Relaxed structures from a DFT study of V on Al's site at the intrinsic stacking fault on (111) in Al (Fm-3m)

They can include metastable forms and reference structures, such as a clean host or a free molecule. Learned potentials proposed many of the starting structures, and made any amorphous part.

A guest at one site (Al131V, net moment 1.7 μB), relaxed in r2SCAN:
132
Lattice="8.4746 -4.8928 0 0 9.7857 0 0 0 25.4309" pbc="T T T"
Al 2.825 0.025 0.018
Al 1.434 2.434 0.018
Al 4.216 2.434 0.018
Al 5.65 -3.262 2.282
Al 1.433 -0.779 2.282
Al 4.216 -0.779 2.282
Al 7.063 -0.816 2.282
Al 0.042 1.631 2.282
V 2.825 1.631 2.282
Al 5.608 1.631 2.282
Al 1.433 4.041 2.282
Al 4.216 4.041 2.282
Al 7.062 4.077 2.282
Al 0 6.524 2.282
Al 2.825 6.524 2.282
Al 1.433 0.827 4.544
Al 4.217 0.827 4.544
Al 2.825 3.238 4.544
Al 7.085 -4.06 4.584
Al 5.624 -1.619 4.584
Al 8.44 -1.611 4.592
Al 7.039 0.832 4.584
Al 5.684 3.282 4.592
Al 1.409 5.68 4.584
Al 4.24 5.68 4.584
Al 2.825 8.115 4.592
Al 0.026 8.166 4.584
Al 7.054 -2.441 6.9
Al 0.008 0.005 6.899
Al 2.825 -0.007 6.874
Al 5.642 0.005 6.899
Al 8.466 0.004 6.9
Al 1.406 2.45 6.874
Al 4.244 2.45 6.874
Al 7.07 2.452 6.9
Al 2.825 4.884 6.899
Al 5.659 4.897 6.9
Al 1.413 7.329 6.9
Al 4.236 7.329 6.9
Al 5.65 -3.262 9.205
Al 1.413 -0.817 9.199
Al 4.237 -0.817 9.199
Al 7.058 -0.813 9.198
Al -0.001 1.632 9.199
Al 2.825 1.631 9.188
Al 5.651 1.632 9.199
Al 1.411 4.077 9.199
Al 4.239 4.077 9.199
Al 7.066 4.08 9.198
Al 0 6.524 9.205
Al 2.825 6.519 9.198
Al 2.825 -1.632 11.522
Al 5.651 -1.63 11.519
Al 1.41 0.814 11.521
Al 4.24 0.814 11.521
Al 7.062 0.814 11.519
Al -0.001 3.262 11.522
Al 2.825 3.265 11.521
Al 5.65 3.262 11.522
Al 8.473 3.263 11.519
Al 1.414 5.709 11.519
Al 4.236 5.709 11.519
Al 7.062 5.707 11.519
Al 5.65 -3.262 13.849
Al 0 6.524 13.849
Al 8.471 -3.261 13.854
Al 4.238 -0.819 13.854
Al 7.063 -0.816 13.85
Al 2.825 1.631 13.86
Al 5.653 1.632 13.854
Al 1.41 4.08 13.854
Al 4.24 4.08 13.854
Al 7.062 4.077 13.85
Al 2.825 6.525 13.85
Al 1.412 8.967 13.854
Al 7.063 -4.078 16.171
Al 2.825 -1.632 16.173
Al 5.65 -1.63 16.171
Al 1.41 0.814 16.174
Al 4.239 0.814 16.174
Al 7.061 0.815 16.171
Al -0.001 3.262 16.173
Al 2.825 3.264 16.174
Al 5.651 3.262 16.173
Al 1.414 5.708 16.171
Al 4.236 5.708 16.171
Al 0 8.156 16.171
Al 4.236 -2.447 18.478
Al 7.062 -2.445 18.478
Al 2.825 -0.003 18.478
Al 5.653 -0.002 18.477
Al 1.41 2.448 18.478
Al 4.24 2.448 18.478
Al 7.062 2.447 18.478
Al -0.001 4.892 18.478
Al 2.825 4.896 18.477
Al 5.651 4.892 18.478
Al 8.472 4.891 18.477
Al 1.413 7.339 18.478
Al 5.65 -3.262 20.786
Al 8.473 -3.264 20.793
Al 4.24 -0.815 20.793
Al 7.065 -0.817 20.795
Al 2.825 1.631 20.805
Al 5.651 1.628 20.793
Al 1.414 4.08 20.793
Al 4.236 4.08 20.793
Al 7.059 4.075 20.795
Al 0 6.524 20.786
Al 2.825 6.528 20.795
Al 1.41 8.97 20.793
Al 2.825 -1.623 23.098
Al 5.659 -1.635 23.097
Al 1.406 0.812 23.123
Al 4.244 0.812 23.123
Al 7.071 0.809 23.097
Al 0.007 3.258 23.098
Al 2.825 3.27 23.123
Al 5.643 3.258 23.098
Al 8.465 3.258 23.097
Al 1.414 5.719 23.097
Al 4.236 5.719 23.097
Al 7.054 5.702 23.097
Al 7.085 -2.463 25.41
Al 4.24 -2.418 25.41
Al 5.685 -0.02 25.402
Al 7.039 2.43 25.41
Al 0.026 4.881 25.41
Al 2.825 4.933 25.402
Al 5.624 4.881 25.41
Al 8.44 4.873 25.402
Al 1.409 7.368 25.41

A guest at one site (Al131V, net moment 1.7 μB), relaxed in r2SCAN:
132
Lattice="8.4746 -4.8928 0 0 9.7857 0 0 0 25.4309" pbc="T T T"
Al 5.649 -3.261 2.286
Al 8.473 -3.261 2.286
Al 4.24 -0.817 2.285
Al 7.061 -0.815 2.286
Al 2.827 1.632 2.286
Al 5.651 1.632 2.286
Al 1.412 4.081 2.285
Al 4.239 4.078 2.286
Al 7.059 4.076 2.285
Al 0 6.523 2.286
Al 2.824 6.523 2.286
Al 1.412 8.968 2.286
Al 2.828 -1.63 4.6
Al 5.652 -1.632 4.6
Al 1.412 0.815 4.614
Al 4.238 0.812 4.6
Al 7.062 0.815 4.59
Al 0.002 3.264 4.6
Al 2.822 3.264 4.6
Al 5.647 3.261 4.6
Al 8.471 3.263 4.6
Al 1.412 5.711 4.6
Al 4.237 5.708 4.59
Al 7.061 5.705 4.6
Al 4.246 -2.45 6.906
Al 7.07 -2.451 6.909
Al 2.827 -0.001 6.938
Al 5.657 -0.005 6.906
Al 1.412 2.449 6.938
Al 4.229 2.442 6.909
Al 7.054 2.443 6.906
Al 0.001 4.902 6.906
Al 2.824 4.902 6.906
Al 5.642 4.887 6.906
Al 8.472 4.891 6.938
Al 1.412 7.348 6.909
Al 4.276 -0.838 9.202
Al 7.089 -0.827 9.214
Al 5.627 1.613 9.214
Al 8.471 1.66 9.214
Al 1.412 4.122 9.202
Al 4.21 4.066 9.214
Al 7.024 4.055 9.202
Al 5.673 6.506 9.214
Al 2.829 6.553 9.214
Al 1.412 -0.788 9.27
Al 0.024 1.617 9.27
Al 2.801 1.617 9.27
Al 7.098 -4.093 11.525
Al 2.821 -1.593 11.525
Al 5.648 -1.63 11.515
Al 4.202 0.8 11.525
Al 7.062 0.815 11.52
Al 0.031 3.239 11.525
Al 2.794 3.239 11.525
Al 5.652 3.263 11.515
Al 1.412 5.706 11.515
Al 4.237 5.708 11.52
Al 0.004 8.193 11.525
V 1.412 0.815 11.575
Al 1.412 -0.808 13.823
Al 7.082 -0.822 13.834
Al 0.006 1.627 13.823
Al 2.818 1.627 13.823
Al 5.634 1.618 13.834
Al 8.471 1.651 13.834
Al 4.218 4.071 13.834
Al 2.829 6.544 13.834
Al 5.665 6.51 13.834
Al 4.281 -0.841 13.86
Al 1.412 4.128 13.86
Al 7.019 4.052 13.86
Al 2.827 -1.63 16.152
Al 5.657 -1.635 16.161
Al 1.412 0.815 16.168
Al 4.237 0.813 16.152
Al 7.062 0.815 16.151
Al 0.002 3.263 16.152
Al 2.823 3.263 16.152
Al 5.643 3.258 16.161
Al 8.472 3.263 16.152
Al 1.412 5.717 16.161
Al 4.237 5.708 16.151
Al 7.062 5.706 16.152
Al 4.241 -2.449 18.466
Al 7.063 -2.447 18.467
Al 2.831 -0.004 18.459
Al 5.654 -0.002 18.466
Al 4.237 2.446 18.467
Al 7.058 2.444 18.466
Al 1.412 2.454 18.459
Al 0 4.898 18.466
Al 2.825 4.898 18.466
Al 5.645 4.891 18.466
Al 8.468 4.889 18.459
Al 1.412 7.34 18.467
Al 5.65 -3.261 20.782
Al 8.473 -3.261 20.779
Al 4.239 -0.816 20.782
Al 7.062 -0.816 20.782
Al 2.827 1.632 20.779
Al 5.649 1.632 20.782
Al 1.412 4.079 20.782
Al 4.238 4.077 20.782
Al 7.06 4.076 20.782
Al 0.001 6.524 20.782
Al 2.824 6.524 20.782
Al 1.412 8.968 20.779
Al 5.649 -1.631 23.091
Al 8.472 -1.628 23.093
Al 1.412 0.815 23.097
Al 4.241 0.816 23.093
Al 7.062 0.815 23.091
Al 2.827 3.265 23.093
Al 5.65 3.262 23.091
Al 8.473 3.258 23.093
Al 1.412 5.708 23.091
Al 4.237 5.708 23.091
Al 7.058 5.708 23.093
Al 2.827 8.151 23.093
Al 4.238 -2.445 25.405
Al 7.061 -2.446 25.406
Al 2.827 -0.001 25.405
Al 5.649 -0.001 25.405
Al 1.412 2.449 25.405
Al 4.238 2.447 25.406
Al 7.062 2.447 25.405
Al 0.001 4.893 25.405
Al 2.824 4.893 25.405
Al 5.65 4.892 25.405
Al 8.473 4.892 25.405
Al 1.412 7.338 25.406

A guest at one site (Al131V, net moment 1.8 μB), relaxed in r2SCAN:
132
Lattice="8.4746 -4.8928 0 0 9.7857 0 0 0 25.4309" pbc="T T T"
Al 5.65 -3.262 2.282
Al 8.474 -3.265 2.29
Al 4.241 -0.815 2.29
Al 7.066 -0.818 2.292
Al 2.825 1.631 2.303
Al 5.651 1.628 2.29
Al 1.415 4.08 2.29
Al 4.235 4.08 2.29
Al 7.059 4.075 2.292
Al 0 6.524 2.282
Al 2.825 6.528 2.292
Al 1.409 8.971 2.29
Al 2.825 -1.621 4.596
Al 5.659 -1.634 4.594
Al 1.409 0.813 4.623
Al 4.241 0.813 4.623
Al 7.069 0.809 4.594
Al 0.008 3.257 4.596
Al 2.825 3.266 4.623
Al 5.641 3.257 4.596
Al 8.466 3.259 4.594
Al 1.414 5.717 4.594
Al 4.235 5.717 4.594
Al 7.055 5.702 4.594
Al 7.085 -2.462 6.908
Al 4.239 -2.419 6.908
Al 5.682 -0.019 6.902
Al 7.039 2.431 6.908
Al 0.025 4.881 6.908
Al 2.825 4.93 6.902
Al 5.625 4.881 6.908
Al 8.443 4.874 6.902
Al 1.41 7.367 6.908
Al 2.825 0.029 6.955
Al 1.437 2.432 6.955
Al 4.213 2.432 6.955
Al 5.65 -3.262 9.204
Al 1.429 -0.783 9.207
Al 4.221 -0.783 9.207
Al 7.064 -0.816 9.199
Al 0.036 1.629 9.207
Al 5.614 1.629 9.207
Al 1.432 4.047 9.207
Al 4.217 4.047 9.207
Al 7.061 4.076 9.199
Al 0 6.524 9.204
Al 2.825 6.526 9.199
V 2.825 1.631 9.251
Al 7.078 -4.063 11.508
Al 5.63 -1.624 11.508
Al 8.433 -1.607 11.523
Al 1.42 0.82 11.497
Al 4.23 0.82 11.497
Al 7.047 0.829 11.508
Al 2.825 3.253 11.497
Al 5.691 3.286 11.523
Al 1.408 5.688 11.508
Al 4.242 5.688 11.508
Al 2.825 8.107 11.523
Al 0.02 8.161 11.508
Al 5.65 -3.262 13.837
Al 1.415 -0.818 13.836
Al 4.235 -0.818 13.836
Al 7.054 -0.81 13.845
Al -0.001 1.634 13.836
Al 5.651 1.634 13.836
Al 1.409 4.076 13.836
Al 4.24 4.076 13.836
Al 7.071 4.082 13.845
Al 0 6.524 13.837
Al 2.825 6.514 13.845
Al 2.825 1.631 13.851
Al 5.653 -1.634 16.166
Al 8.473 -1.63 16.162
Al 1.405 0.811 16.157
Al 4.244 0.811 16.157
Al 7.066 0.814 16.166
Al 2.825 3.27 16.157
Al 5.651 3.263 16.162
Al 8.472 3.259 16.166
Al 1.412 5.712 16.166
Al 4.238 5.712 16.166
Al 7.058 5.707 16.166
Al 2.825 8.153 16.162
Al 7.063 -2.445 18.471
Al 2.825 -0.002 18.466
Al 5.651 -0.001 18.471
Al 8.473 -0.002 18.471
Al 1.41 2.448 18.466
Al 4.239 2.448 18.466
Al 7.061 2.448 18.471
Al 2.825 4.894 18.471
Al 5.651 4.891 18.471
Al 8.474 4.892 18.471
Al 1.414 7.339 18.471
Al 4.235 7.339 18.471
Al 5.65 -3.262 20.783
Al 8.472 -3.261 20.785
Al 4.238 -0.818 20.785
Al 7.062 -0.815 20.783
Al 2.825 1.631 20.789
Al 5.653 1.632 20.785
Al 1.41 4.079 20.785
Al 4.24 4.079 20.785
Al 7.062 4.077 20.783
Al 0 6.524 20.783
Al 2.825 6.524 20.783
Al 1.412 8.967 20.785
Al 7.063 -4.078 23.095
Al 2.825 -1.631 23.097
Al 5.65 -1.63 23.095
Al 1.411 0.815 23.096
Al 4.239 0.815 23.096
Al 7.061 0.815 23.095
Al 0 3.262 23.097
Al 2.825 3.264 23.096
Al 5.65 3.262 23.097
Al 1.413 5.708 23.095
Al 4.237 5.708 23.095
Al 0 8.156 23.095
Al 7.062 -2.445 25.409
Al 2.825 -0.002 25.407
Al 5.653 -0.002 25.408
Al 8.473 0 25.409
Al 1.411 2.447 25.407
Al 4.239 2.447 25.407
Al 7.063 2.448 25.409
Al 2.825 4.897 25.408
Al 5.651 4.893 25.409
Al 8.471 4.891 25.408
Al 1.413 7.338 25.409
Al 4.236 7.338 25.409

A guest at one site (Al131V, net moment 1.8 μB), relaxed in r2SCAN:
132
Lattice="8.4746 -4.8928 0 0 9.7857 0 0 0 25.4309" pbc="T T T"
Al 5.658 -3.267 2.287
Al 1.419 -0.819 2.307
Al 4.246 -0.822 2.285
Al 7.064 -0.805 2.285
Al 0 1.639 2.307
Al 2.817 1.626 2.287
Al 5.639 1.627 2.285
Al 1.411 4.088 2.285
Al 4.229 4.071 2.285
Al 7.055 4.073 2.307
Al 0 6.533 2.287
Al 2.835 6.52 2.285
Al 7.083 -4.089 4.631
Al 2.859 -1.651 4.59
Al 5.675 -1.641 4.598
Al 1.391 0.803 4.631
Al 4.215 0.799 4.598
Al 7.058 0.843 4.598
Al 5.616 3.242 4.59
Al 0 3.301 4.59
Al 2.799 3.251 4.598
Al 1.416 5.736 4.598
Al 4.259 5.691 4.598
Al 0 8.179 4.631
Al 7.082 -2.483 6.901
Al 4.236 -2.446 6.903
V 0 0 6.879
Al 2.784 0.001 6.901
Al 5.65 0 6.905
Al 1.393 2.41 6.901
Al 4.239 2.447 6.903
Al 7.084 2.482 6.901
Al 0 4.891 6.903
Al 2.825 4.893 6.905
Al 5.691 4.894 6.901
Al 1.391 7.374 6.901
Al 5.616 -3.242 9.208
Al 1.387 -0.801 9.157
Al 4.214 -0.797 9.2
Al 7.058 -0.845 9.2
Al 0 1.602 9.157
Al 5.678 1.642 9.2
Al 2.859 1.651 9.208
Al 1.417 4.048 9.2
Al 4.26 4.096 9.2
Al 7.087 4.092 9.157
Al 0 6.485 9.208
Al 2.797 6.534 9.2
Al 7.055 -4.073 11.489
Al 2.815 -1.625 11.519
Al 5.643 -1.624 11.523
Al 1.419 0.819 11.489
Al 4.246 0.818 11.523
Al 7.06 0.806 11.523
Al 0 3.25 11.519
Al 2.832 3.268 11.523
Al 5.66 3.268 11.519
Al 1.415 5.699 11.523
Al 4.228 5.711 11.523
Al 0 8.147 11.489
Al 1.413 -0.816 13.835
Al 0 1.632 13.835
Al 7.061 4.077 13.835
Al 5.649 -3.261 13.85
Al 4.239 -0.816 13.856
Al 7.062 -0.814 13.856
Al 2.826 1.631 13.85
Al 5.648 1.63 13.856
Al 1.412 4.079 13.856
Al 4.236 4.076 13.856
Al 0 6.523 13.85
Al 2.826 6.523 13.856
Al 7.062 -4.077 16.163
Al 2.824 -1.631 16.169
Al 5.649 -1.632 16.17
Al 1.413 0.816 16.163
Al 4.237 0.817 16.17
Al 7.064 0.815 16.17
Al 0 3.261 16.169
Al 2.826 3.261 16.17
Al 5.651 3.262 16.169
Al 1.411 5.708 16.17
Al 4.238 5.71 16.17
Al 0 8.154 16.163
Al 4.237 -2.446 18.473
Al 7.06 -2.445 18.474
Al 0 0 18.478
Al 2.827 0.001 18.474
Al 5.65 0 18.473
Al 1.415 2.448 18.474
Al 4.238 2.447 18.473
Al 7.062 2.444 18.474
Al 0 4.892 18.473
Al 2.825 4.893 18.473
Al 5.647 4.894 18.474
Al 1.412 7.337 18.474
Al 5.65 -3.262 20.79
Al 1.415 -0.817 20.789
Al 4.236 -0.816 20.787
Al 7.063 -0.816 20.787
Al 0 1.633 20.789
Al 2.825 1.631 20.79
Al 5.65 1.632 20.787
Al 1.412 4.076 20.787
Al 4.239 4.077 20.787
Al 7.06 4.076 20.789
Al 0 6.524 20.79
Al 2.824 6.525 20.787
Al 7.061 -4.077 23.098
Al 2.827 -1.632 23.098
Al 5.649 -1.632 23.098
Al 1.414 0.816 23.098
Al 4.237 0.817 23.098
Al 7.063 0.815 23.098
Al 0 3.264 23.098
Al 2.826 3.261 23.098
Al 5.648 3.261 23.098
Al 1.411 5.708 23.098
Al 4.237 5.709 23.098
Al 0 8.153 23.098
Al 4.241 -2.449 25.413
Al 7.064 -2.444 25.411
Al 0 0 25.421
Al 2.826 -0.003 25.411
Al 5.65 0 25.404
Al 1.411 2.449 25.411
Al 4.233 2.444 25.413
Al 7.059 2.447 25.411
Al 0 4.898 25.413
Al 2.825 4.893 25.404
Al 5.649 4.89 25.411
Al 1.415 7.34 25.411

A guest at one site (Al131V, net moment 1.8 μB), relaxed in r2SCAN:
132
Lattice="8.4746 -4.8928 0 0 9.7857 0 0 0 25.4309" pbc="T T T"
Al 1.393 -0.804 2.238
Al 0 1.608 2.238
Al 7.082 4.089 2.238
Al 5.616 -3.243 2.285
Al 4.215 -0.8 2.276
Al 7.059 -0.843 2.276
Al 5.675 1.642 2.276
Al 2.858 1.65 2.285
Al 1.415 4.05 2.276
Al 4.259 4.093 2.276
Al 0 6.485 2.285
Al 2.8 6.535 2.276
Al 7.056 -4.074 4.562
Al 2.818 -1.627 4.586
Al 5.64 -1.627 4.588
Al 1.419 0.819 4.562
Al 4.246 0.822 4.588
Al 7.064 0.805 4.588
Al 0 3.253 4.586
Al 2.835 3.266 4.588
Al 5.657 3.266 4.586
Al 1.411 5.698 4.588
Al 4.229 5.715 4.588
Al 0 8.147 4.562
Al 4.233 -2.444 6.894
Al 7.06 -2.446 6.896
Al 0 0 6.883
Al 2.827 0.002 6.896
Al 5.65 0 6.902
Al 1.415 2.447 6.896
Al 4.241 2.449 6.894
Al 7.063 2.444 6.896
Al 0 4.888 6.894
Al 2.825 4.893 6.902
Al 5.648 4.895 6.896
Al 1.412 7.337 6.896
Al 5.647 -3.26 9.204
Al 1.415 -0.817 9.202
Al 4.238 -0.816 9.204
Al 7.062 -0.814 9.204
Al 0 1.634 9.202
Al 2.827 1.632 9.204
Al 5.649 1.63 9.204
Al 1.412 4.078 9.204
Al 4.236 4.077 9.204
Al 7.059 4.076 9.202
Al 0 6.521 9.204
Al 2.826 6.523 9.204
Al 7.061 -4.077 11.522
Al 2.826 -1.632 11.521
Al 5.651 -1.631 11.523
Al 1.414 0.816 11.522
Al 4.236 0.815 11.523
Al 7.062 0.817 11.523
Al 0 3.263 11.521
Al 2.824 3.261 11.523
Al 5.648 3.261 11.521
Al 1.412 5.709 11.523
Al 4.238 5.708 11.523
Al 0 8.153 11.522
Al 5.648 -3.261 13.856
Al 1.414 -0.816 13.855
Al 4.236 -0.815 13.854
Al 7.062 -0.817 13.854
Al 0 1.633 13.855
Al 2.826 1.632 13.856
Al 5.651 1.631 13.854
Al 1.412 4.076 13.854
Al 4.238 4.078 13.854
Al 7.061 4.077 13.855
Al 0 6.522 13.856
Al 2.824 6.524 13.854
Al 7.059 -4.076 16.175
Al 2.827 -1.632 16.173
Al 5.649 -1.63 16.173
Al 1.415 0.817 16.175
Al 4.238 0.816 16.173
Al 7.062 0.814 16.173
Al 0 3.265 16.173
Al 2.826 3.262 16.173
Al 5.647 3.26 16.173
Al 1.412 5.707 16.173
Al 4.236 5.709 16.173
Al 0 8.152 16.175
Al 4.241 -2.449 18.483
Al 7.063 -2.444 18.481
Al 0 0 18.494
Al 2.827 -0.002 18.481
Al 5.65 0 18.475
Al 1.412 2.449 18.481
Al 4.233 2.444 18.483
Al 7.06 2.446 18.481
Al 0 4.897 18.483
Al 2.825 4.893 18.475
Al 5.648 4.891 18.481
Al 1.415 7.338 18.481
Al 5.657 -3.266 20.791
Al 1.419 -0.819 20.815
Al 4.246 -0.822 20.789
Al 7.064 -0.805 20.789
Al 0 1.638 20.815
Al 2.818 1.627 20.791
Al 5.64 1.627 20.789
Al 1.411 4.088 20.789
Al 4.229 4.071 20.789
Al 7.056 4.074 20.815
Al 0 6.532 20.791
Al 2.835 6.52 20.789
Al 7.082 -4.089 23.138
Al 2.858 -1.65 23.092
Al 5.675 -1.642 23.101
Al 1.393 0.804 23.138
Al 4.215 0.8 23.101
Al 7.059 0.843 23.101
Al 5.616 3.243 23.092
Al 0 3.301 23.092
Al 2.8 3.251 23.101
Al 1.415 5.735 23.101
Al 4.259 5.692 23.101
Al 0 8.177 23.138
Al 7.083 -2.482 25.404
Al 4.237 -2.446 25.404
V 0 0 25.404
Al 2.783 0 25.404
Al 5.65 0 25.404
Al 1.392 2.41 25.404
Al 4.237 2.446 25.404
Al 7.083 2.482 25.404
Al 0 4.893 25.404
Al 2.825 4.893 25.404
Al 5.691 4.893 25.404
Al 1.392 7.375 25.404
